Relaxed structures: I4/mmm TiAl3(001) on P-421c Pd4Se(110)

6 cells of TiAl3(001) on 2 of Pd4Se(110), with [100] along [1-10]; the film is strained by −0.8% and −2.6% in the plane and +0.7% along its normal. The learned potential PET-MAD placed the film on the substrate, for up to three pairs of terminations. DFT then relaxed up to 6 Å on each side of the interface, with the rest of the substrate held and the rest of the film rigid, and the same atoms of each slab alone.

The interface (54 Al, 64 Pd, 16 Se and 18 Ti atoms), relaxed in r2SCAN+rVV10:
152
Lattice="0 7.4317 0 -11.3544 0 0 0 0 40.32" pbc="T T F"
Pd -9.346 1.435 7.213
Pd -3.669 1.435 7.213
Pd -6.511 2.279 7.212
Pd -0.834 2.279 7.212
Se -8.49 3.752 7.347
Se -2.813 3.752 7.347
Se -11.325 7.4 7.34
Se -5.647 7.4 7.34
Pd -6.568 5.223 8.006
Pd -0.891 5.223 8.006
Pd -9.404 5.933 8.007
Pd -3.727 5.933 8.007
Pd -7.532 0.418 8.982
Pd -1.854 0.418 8.982
Pd -10.373 3.301 8.98
Pd -4.696 3.301 8.98
Pd -10.451 0.475 9.679
Pd -4.774 0.475 9.679
Pd -7.611 3.244 9.68
Pd -1.933 3.244 9.68
Pd -9.38 5.209 10.716
Pd -3.702 5.209 10.716
Pd -6.541 5.937 10.717
Pd -0.864 5.937 10.717
Se -8.528 0.016 11.183
Se -2.851 0.016 11.183
Se -5.687 3.7 11.183
Se -0.01 3.7 11.183
Pd -6.56 1.47 11.692
Pd -0.883 1.47 11.692
Pd -9.396 2.245 11.695
Pd -3.719 2.245 11.695
Pd -7.636 4.236 12.659
Pd -1.958 4.236 12.659
Pd -10.474 6.912 12.659
Pd -4.797 6.912 12.659
Pd -10.474 4.236 13.428
Pd -4.797 4.236 13.428
Pd -7.636 6.912 13.428
Pd -1.958 6.912 13.428
Pd -9.396 1.474 14.381
Pd -3.719 1.474 14.381
Pd -6.557 2.242 14.381
Pd -0.88 2.242 14.381
Se -5.677 0 14.901
Se 0 0 14.901
Se -8.516 3.716 14.901
Se -2.839 3.716 14.901
Pd -6.557 5.19 15.421
Pd -0.88 5.19 15.421
Pd -9.396 5.958 15.421
Pd -3.719 5.958 15.421
Pd -7.644 0.506 16.302
Pd -10.447 3.185 16.334
Pd -1.898 0.484 16.412
Pd -4.76 3.205 16.402
Pd -4.615 0.528 17.09
Pd -7.626 3.179 17.142
Pd -1.93 3.19 17.096
Pd -10.547 0.555 17.182
Pd -9.515 5.083 18.132
Pd -3.704 5.268 18.144
Pd -6.599 5.816 18.159
Pd -0.879 5.89 18.192
Se -8.612 7.274 18.42
Se -0.049 3.532 18.564
Se -5.676 3.565 18.619
Se -2.779 0.045 18.677
Pd -6.521 1.129 18.808
Pd -3.387 2.545 19.214
Pd -1.54 4.46 20.594
Pd -10.756 6.389 20.582
Pd -4.537 0.714 20.74
Pd -8.68 0.824 20.687
Pd -1.475 0.858 20.662
Pd -8.666 4.556 20.667
Pd -4.528 4.607 20.722
Pd -10.694 2.689 20.802
Pd -6.644 6.399 20.824
Pd -6.636 2.722 20.939
Al -1.21 6.375 22.334
Al -10.652 0.77 22.357
Al -6.703 0.812 22.437
Al -8.687 2.692 22.394
Al -4.717 2.684 22.427
Al -1.226 2.695 22.413
Al -10.629 4.592 22.364
Al -8.701 6.401 22.379
Al -6.713 4.579 22.474
Al -4.763 6.389 22.497
Al -2.969 0.809 22.617
Al -2.978 4.557 22.593
Al -8.677 0.831 24.491
Ti -10.561 2.694 24.474
Ti -6.767 2.688 24.498
Al -8.67 4.551 24.509
Ti -10.562 6.399 24.494
Ti -6.775 6.411 24.51
Al -4.877 0.83 24.6
Al -1.075 0.83 24.566
Ti -2.978 2.685 24.576
Al -4.875 4.549 24.6
Al -1.079 4.546 24.559
Ti -2.964 6.406 24.583
Al -8.663 2.691 26.648
Al -10.544 0.834 26.662
Al -6.779 0.834 26.669
Al -2.978 0.832 26.698
Al -4.882 2.688 26.684
Al -1.077 2.691 26.672
Al -10.546 4.548 26.663
Al -6.776 4.547 26.671
Al -2.978 4.547 26.697
Al -8.663 6.406 26.652
Al -4.88 6.407 26.688
Al -1.077 6.405 26.674
Ti -8.659 0.832 28.808
Ti -4.874 0.832 28.808
Ti -1.089 0.832 28.808
Ti -8.659 4.548 28.808
Ti -4.874 4.548 28.808
Ti -1.089 4.548 28.808
Al -10.553 2.69 28.868
Al -6.768 2.69 28.868
Al -2.983 2.69 28.868
Al -10.553 6.406 28.868
Al -6.768 6.406 28.868
Al -2.983 6.406 28.868
Al -10.553 0.833 31.021
Al -6.768 0.833 31.021
Al -2.983 0.833 31.021
Al -8.66 2.69 31.012
Al -4.875 2.69 31.012
Al -1.09 2.69 31.012
Al -10.553 4.549 31.021
Al -6.768 4.549 31.021
Al -2.983 4.549 31.021
Al -8.66 6.406 31.012
Al -4.875 6.406 31.012
Al -1.09 6.406 31.012
Ti -10.553 2.688 33.09
Ti -6.769 2.688 33.09
Ti -2.984 2.688 33.09
Ti -10.553 6.404 33.09
Ti -6.769 6.404 33.09
Ti -2.984 6.404 33.09
Al -8.661 0.83 33.176
Al -4.876 0.83 33.176
Al -1.091 0.83 33.176
Al -8.661 4.546 33.176
Al -4.876 4.546 33.176
Al -1.091 4.546 33.176

The strained slab of I4/mmm TiAl3(001) alone (54 Al and 18 Ti atoms), relaxed in r2SCAN+rVV10:
72
Lattice="0 7.4317 0 -11.3544 0 0 0 0 24" pbc="T T F"
Al -10.53 0.856 6.663
Al -6.744 0.856 6.663
Al -2.959 0.856 6.663
Al -8.637 2.713 6.659
Al -4.851 2.714 6.659
Al -1.067 2.714 6.66
Al -10.529 4.572 6.663
Al -6.745 4.572 6.663
Al -2.96 4.572 6.663
Al -8.636 6.43 6.66
Al -4.852 6.43 6.659
Al -1.067 6.429 6.659
Ti -10.529 2.714 8.69
Ti -6.744 2.714 8.69
Ti -2.959 2.714 8.69
Ti -10.529 6.43 8.69
Ti -6.744 6.43 8.69
Ti -2.959 6.43 8.69
Al -8.637 0.856 8.777
Al -4.852 0.856 8.777
Al -1.067 0.856 8.777
Al -8.637 4.572 8.777
Al -4.852 4.572 8.777
Al -1.067 4.572 8.777
Al -10.528 0.856 10.855
Al -6.744 0.856 10.855
Al -2.959 0.856 10.855
Al -8.636 2.714 10.856
Al -4.852 2.714 10.857
Al -1.067 2.714 10.857
Al -10.528 4.572 10.855
Al -6.744 4.572 10.855
Al -2.959 4.572 10.855
Al -8.637 6.43 10.857
Al -4.852 6.43 10.857
Al -1.067 6.43 10.856
Ti -8.636 0.856 12.987
Ti -4.851 0.856 12.987
Ti -1.066 0.856 12.987
Al -10.529 2.714 13.047
Al -6.744 2.714 13.047
Al -2.959 2.714 13.047
Ti -8.636 4.572 12.987
Ti -4.851 4.572 12.987
Ti -1.066 4.572 12.987
Al -10.529 6.429 13.047
Al -6.744 6.429 13.047
Al -2.959 6.429 13.047
Al -10.53 0.857 15.2
Al -6.745 0.857 15.2
Al -2.96 0.857 15.2
Al -8.637 2.714 15.191
Al -4.852 2.714 15.191
Al -1.067 2.714 15.191
Al -10.53 4.572 15.2
Al -6.745 4.572 15.2
Al -2.96 4.572 15.2
Al -8.637 6.43 15.191
Al -4.852 6.43 15.191
Al -1.067 6.43 15.191
Ti -10.53 2.712 17.27
Ti -6.745 2.712 17.27
Ti -2.96 2.712 17.27
Ti -10.53 6.428 17.27
Ti -6.745 6.428 17.27
Ti -2.96 6.428 17.27
Al -8.637 0.854 17.356
Al -4.853 0.854 17.356
Al -1.068 0.854 17.356
Al -8.637 4.57 17.356
Al -4.853 4.57 17.356
Al -1.068 4.57 17.356

The interface (54 Al, 64 Pd, 16 Se and 18 Ti atoms), relaxed in r2SCAN+rVV10:
152
Lattice="0 7.4317 0 -11.3544 0 0 0 0 40.32" pbc="T T F"
Pd -9.346 1.435 7.221
Pd -3.669 1.435 7.221
Pd -6.511 2.279 7.22
Pd -0.834 2.279 7.22
Se -11.325 7.4 7.348
Se -5.647 7.4 7.348
Se -8.49 3.752 7.355
Se -2.813 3.752 7.355
Pd -6.568 5.223 8.014
Pd -0.891 5.223 8.014
Pd -9.404 5.933 8.015
Pd -3.727 5.933 8.015
Pd -7.532 0.418 8.99
Pd -1.854 0.418 8.99
Pd -10.373 3.301 8.988
Pd -4.696 3.301 8.988
Pd -10.451 0.475 9.687
Pd -4.774 0.475 9.687
Pd -7.611 3.244 9.688
Pd -1.933 3.244 9.688
Pd -9.38 5.209 10.723
Pd -3.702 5.209 10.723
Pd -6.541 5.937 10.725
Pd -0.864 5.937 10.725
Se -8.528 0.016 11.191
Se -2.851 0.016 11.191
Se -5.687 3.7 11.192
Se -0.01 3.7 11.192
Pd -6.56 1.47 11.7
Pd -0.883 1.47 11.7
Pd -9.396 2.245 11.703
Pd -3.719 2.245 11.703
Pd -7.636 4.236 12.667
Pd -1.958 4.236 12.667
Pd -10.474 6.912 12.667
Pd -4.797 6.912 12.667
Pd -10.474 4.236 13.436
Pd -4.797 4.236 13.436
Pd -7.636 6.912 13.436
Pd -1.958 6.912 13.436
Pd -9.396 1.474 14.389
Pd -3.719 1.474 14.389
Pd -6.557 2.242 14.389
Pd -0.88 2.242 14.389
Se -5.677 0 14.909
Se 0 0 14.909
Se -8.516 3.716 14.909
Se -2.839 3.716 14.909
Pd -6.557 5.19 15.429
Pd -0.88 5.19 15.429
Pd -9.396 5.958 15.429
Pd -3.719 5.958 15.429
Pd -4.875 3.274 16.241
Pd -7.687 0.509 16.336
Pd -1.944 0.509 16.348
Pd -10.456 3.218 16.295
Pd -1.863 3.175 17.12
Pd -10.496 0.266 17.364
Se -6.328 2.118 17.881
Pd -5.605 7.09 18.038
Pd -6.811 4.542 18.121
Pd -3.894 4.895 18.117
Pd -1.055 5.76 18.098
Se -8.349 6.527 18.237
Se -3.08 7.147 18.316
Pd -3.917 2.066 18.444
Pd -8.692 2.26 18.354
Pd -9.942 4.761 18.433
Se -0.006 2.385 18.478
Pd -10.784 6.595 20.366
Pd -8.21 0.124 20.541
Pd -6.323 2.152 20.451
Pd -4.21 3.912 20.545
Pd -8.355 4.041 20.545
Pd -0.491 4.069 20.466
Pd -6.201 5.758 20.506
Pd -4.357 0.288 20.599
Pd -2.175 1.91 20.576
Pd -2.307 6.011 20.574
Pd -10.214 1.922 20.678
Al -2.387 3.977 22.246
Al -6.262 0.256 22.299
Al -6.265 3.963 22.273
Al -10.088 3.983 22.359
Al -2.491 0.253 22.494
Ti -8.152 2.132 22.457
Ti -4.347 2.142 22.468
Ti -8.167 5.82 22.477
Ti -4.354 5.794 22.476
Ti -0.55 5.888 22.51
Al -10.005 0.262 22.55
Ti -0.575 2.083 22.56
Al -8.134 0.265 24.629
Al -4.366 0.263 24.615
Al -10.033 2.142 24.643
Al -6.253 2.122 24.584
Al -2.472 2.142 24.628
Al -8.128 3.979 24.612
Al -4.369 3.978 24.611
Al -0.583 3.985 24.64
Al -10.028 5.823 24.633
Al -6.253 5.834 24.588
Al -2.475 5.819 24.627
Al -0.577 0.262 24.661
Ti -10.033 0.266 26.803
Ti -6.253 0.265 26.783
Ti -2.471 0.266 26.797
Al -8.141 2.127 26.762
Al -4.363 2.126 26.759
Al -0.576 2.128 26.775
Ti -10.032 3.984 26.794
Ti -6.253 3.982 26.785
Ti -2.474 3.981 26.791
Al -8.142 5.838 26.763
Al -4.364 5.838 26.759
Al -0.577 5.838 26.769
Al -8.147 0.266 28.942
Al -4.362 0.266 28.942
Al -0.577 0.266 28.942
Al -10.038 2.124 28.934
Al -6.253 2.124 28.934
Al -2.468 2.124 28.934
Al -8.147 3.981 28.942
Al -4.362 3.981 28.942
Al -0.577 3.981 28.942
Al -10.038 5.84 28.934
Al -6.253 5.84 28.934
Al -2.468 5.84 28.934
Al -10.038 0.266 31.048
Al -6.253 0.266 31.048
Al -2.468 0.266 31.048
Al -10.038 3.982 31.048
Al -6.253 3.982 31.048
Al -2.468 3.982 31.048
Ti -8.144 2.123 31.097
Ti -4.359 2.123 31.097
Ti -0.574 2.123 31.097
Ti -8.144 5.839 31.097
Ti -4.359 5.839 31.097
Ti -0.574 5.839 31.097
Al -8.146 0.268 33.17
Al -4.361 0.268 33.17
Al -0.576 0.268 33.17
Al -10.04 2.126 33.17
Al -6.255 2.126 33.17
Al -2.47 2.126 33.17
Al -8.146 3.983 33.17
Al -4.361 3.983 33.17
Al -0.576 3.983 33.17
Al -10.04 5.842 33.17
Al -6.255 5.842 33.17
Al -2.47 5.842 33.17

The strained slab of I4/mmm TiAl3(001) alone (54 Al and 18 Ti atoms), relaxed in r2SCAN+rVV10:
72
Lattice="0 7.4317 0 -11.3544 0 0 0 0 24" pbc="T T F"
Al -10.039 0.284 6.574
Al -6.254 0.284 6.574
Al -2.47 0.284 6.574
Al -10.039 4 6.574
Al -6.254 4 6.574
Al -2.47 4 6.574
Ti -8.147 2.142 6.707
Ti -4.362 2.142 6.707
Ti -0.577 2.142 6.707
Ti -8.147 5.858 6.707
Ti -4.362 5.858 6.707
Ti -0.577 5.858 6.707
Al -8.147 0.284 8.807
Al -4.362 0.284 8.807
Al -0.577 0.284 8.807
Al -10.039 2.142 8.788
Al -6.254 2.142 8.789
Al -2.469 2.142 8.789
Al -8.147 4 8.807
Al -4.362 4 8.807
Al -0.577 4 8.807
Al -10.039 5.858 8.788
Al -6.254 5.858 8.789
Al -2.469 5.858 8.788
Al -8.147 2.142 10.938
Al -4.362 2.142 10.938
Al -0.577 2.142 10.938
Al -8.147 5.858 10.938
Al -4.362 5.858 10.938
Al -0.577 5.858 10.938
Ti -10.039 0.284 10.987
Ti -6.254 0.284 10.987
Ti -2.469 0.284 10.987
Ti -10.039 4 10.987
Ti -6.254 4 10.987
Ti -2.469 4 10.987
Al -8.148 0.284 13.126
Al -4.363 0.284 13.126
Al -0.578 0.284 13.126
Al -10.039 2.143 13.117
Al -6.254 2.143 13.117
Al -2.469 2.143 13.117
Al -8.148 4 13.126
Al -4.363 4 13.126
Al -0.578 4 13.126
Al -10.039 5.859 13.117
Al -6.254 5.859 13.117
Al -2.469 5.859 13.117
Al -10.039 0.285 15.231
Al -6.254 0.285 15.231
Al -2.469 0.285 15.231
Al -10.039 4 15.231
Al -6.254 4 15.231
Al -2.469 4 15.231
Ti -8.145 2.142 15.28
Ti -4.36 2.142 15.28
Ti -0.576 2.142 15.28
Ti -8.145 5.858 15.28
Ti -4.36 5.858 15.28
Ti -0.576 5.858 15.28
Al -8.147 0.286 17.353
Al -4.362 0.286 17.353
Al -0.577 0.286 17.353
Al -10.041 2.145 17.354
Al -6.256 2.145 17.354
Al -2.471 2.145 17.354
Al -8.147 4.002 17.353
Al -4.362 4.002 17.353
Al -0.577 4.002 17.353
Al -10.041 5.861 17.354
Al -6.256 5.861 17.354
Al -2.471 5.861 17.354

The interface (54 Al, 64 Pd, 16 Se and 18 Ti atoms), relaxed in r2SCAN+rVV10:
152
Lattice="0 7.4317 0 -11.3544 0 0 0 0 40.32" pbc="T T F"
Pd -9.999 0.383 7.209
Pd -4.321 0.383 7.209
Pd -7.157 3.342 7.21
Pd -1.48 3.342 7.21
Se -7.513 0.204 7.713
Se -1.835 0.204 7.713
Se -10.351 3.515 7.72
Se -4.673 3.515 7.72
Pd -8.822 5.466 7.939
Pd -3.144 5.466 7.939
Pd -5.984 5.689 7.944
Pd -0.307 5.689 7.944
Pd -5.874 1.711 8.986
Pd -0.196 1.711 8.986
Pd -8.711 2.008 8.986
Pd -3.033 2.008 8.986
Pd -7.363 4.268 9.869
Pd -1.686 4.268 9.869
Pd -10.199 6.882 9.869
Pd -4.521 6.882 9.869
Pd -10.314 4.081 10.248
Pd -4.637 4.081 10.248
Pd -7.472 7.066 10.249
Pd -1.795 7.066 10.249
Pd -9.394 1.468 11.529
Pd -3.716 1.468 11.529
Pd -6.555 2.248 11.528
Pd -0.878 2.248 11.528
Se -5.677 0 11.939
Se 0 0 11.939
Se -8.516 3.716 11.939
Se -2.839 3.716 11.939
Pd -6.557 5.19 12.459
Pd -0.88 5.19 12.459
Pd -9.396 5.958 12.459
Pd -3.719 5.958 12.459
Pd -7.636 0.52 13.412
Pd -1.958 0.52 13.412
Pd -10.474 3.196 13.412
Pd -4.797 3.196 13.412
Pd -10.474 0.52 14.181
Pd -4.797 0.52 14.181
Pd -7.636 3.196 14.181
Pd -1.958 3.196 14.181
Pd -9.396 5.19 15.134
Pd -3.719 5.19 15.134
Pd -6.557 5.958 15.134
Pd -0.88 5.958 15.134
Se -2.782 0.002 15.631
Se -0.029 3.71 15.647
Se -5.704 3.732 15.66
Se -8.476 7.402 15.652
Pd -3.78 2.25 16.015
Pd -6.567 1.436 16.097
Pd -9.413 2.252 16.188
Pd -0.945 1.497 16.295
Pd -4.734 6.821 17.007
Pd -2.067 4.138 17.122
Pd -7.673 4.399 17.12
Pd -10.273 7.208 17.23
Pd -5.015 4.25 18.03
Pd -1.938 6.846 17.984
Pd -7.484 6.917 18.064
Pd -11.133 4.969 18.294
Se -9.321 3.386 18.497
Pd -3.172 1.897 18.556
Pd -6.953 2.255 18.657
Se -5.248 0.525 18.976
Se -0.131 0.547 19.201
Se -2.969 4.304 19.361
Pd -7.652 4.7 20.156
Pd -9.564 6.68 20.173
Pd -5.018 5.631 20.571
Pd -1.313 6.007 20.623
Pd -8.918 2.141 20.689
Pd -1.355 2.341 20.677
Pd -5.057 2.635 20.662
Pd -6.97 0.232 20.803
Pd -10.671 4.193 20.847
Pd -3.304 0.404 20.862
Al -6.96 2.323 22.299
Al -8.888 0.383 22.41
Al -1.329 0.435 22.415
Al -10.785 2.212 22.395
Al -3.208 2.357 22.42
Al -8.837 4.101 22.407
Al -1.297 4.146 22.425
Al -6.959 5.853 22.374
Al -3.199 5.914 22.419
Al -10.788 6.085 22.386
Al -5.116 0.406 22.46
Al -5.083 4.13 22.547
Ti -10.771 0.409 24.471
Ti -6.98 0.397 24.474
Ti -3.208 0.414 24.497
Al -8.872 2.255 24.497
Al -5.096 2.267 24.547
Al -1.299 2.272 24.533
Ti -10.758 4.136 24.484
Ti -7.004 4.115 24.491
Ti -3.178 4.132 24.511
Al -8.874 5.986 24.499
Al -1.303 5.995 24.529
Al -5.096 5.975 24.555
Al -8.869 0.404 26.637
Al -5.091 0.408 26.643
Al -1.302 0.41 26.64
Al -10.757 2.265 26.64
Al -6.988 2.263 26.64
Al -8.877 4.126 26.632
Al -1.296 4.127 26.642
Al -10.761 5.984 26.642
Al -6.985 5.985 26.645
Al -3.193 2.266 26.651
Al -5.091 4.125 26.652
Al -3.193 5.987 26.651
Al -10.766 0.408 28.837
Al -6.981 0.408 28.837
Al -3.196 0.408 28.837
Ti -8.872 2.266 28.777
Ti -5.088 2.266 28.777
Ti -1.303 2.266 28.777
Al -10.766 4.124 28.837
Al -6.981 4.124 28.837
Al -3.196 4.124 28.837
Ti -8.872 5.982 28.777
Ti -5.088 5.982 28.777
Ti -1.303 5.982 28.777
Al -8.873 0.409 30.981
Al -5.089 0.409 30.981
Al -1.304 0.409 30.981
Al -10.766 2.267 30.99
Al -6.981 2.267 30.99
Al -3.197 2.267 30.99
Al -8.873 4.124 30.981
Al -5.089 4.124 30.981
Al -1.304 4.124 30.981
Al -10.766 5.983 30.99
Al -6.981 5.983 30.99
Al -3.197 5.983 30.99
Ti -10.767 0.407 33.06
Ti -6.982 0.407 33.06
Ti -3.197 0.407 33.06
Al -8.874 2.264 33.146
Al -5.089 2.264 33.146
Al -1.304 2.264 33.146
Ti -10.767 4.122 33.06
Ti -6.982 4.122 33.06
Ti -3.197 4.122 33.06
Al -8.874 5.98 33.146
Al -5.089 5.98 33.146
Al -1.304 5.98 33.146
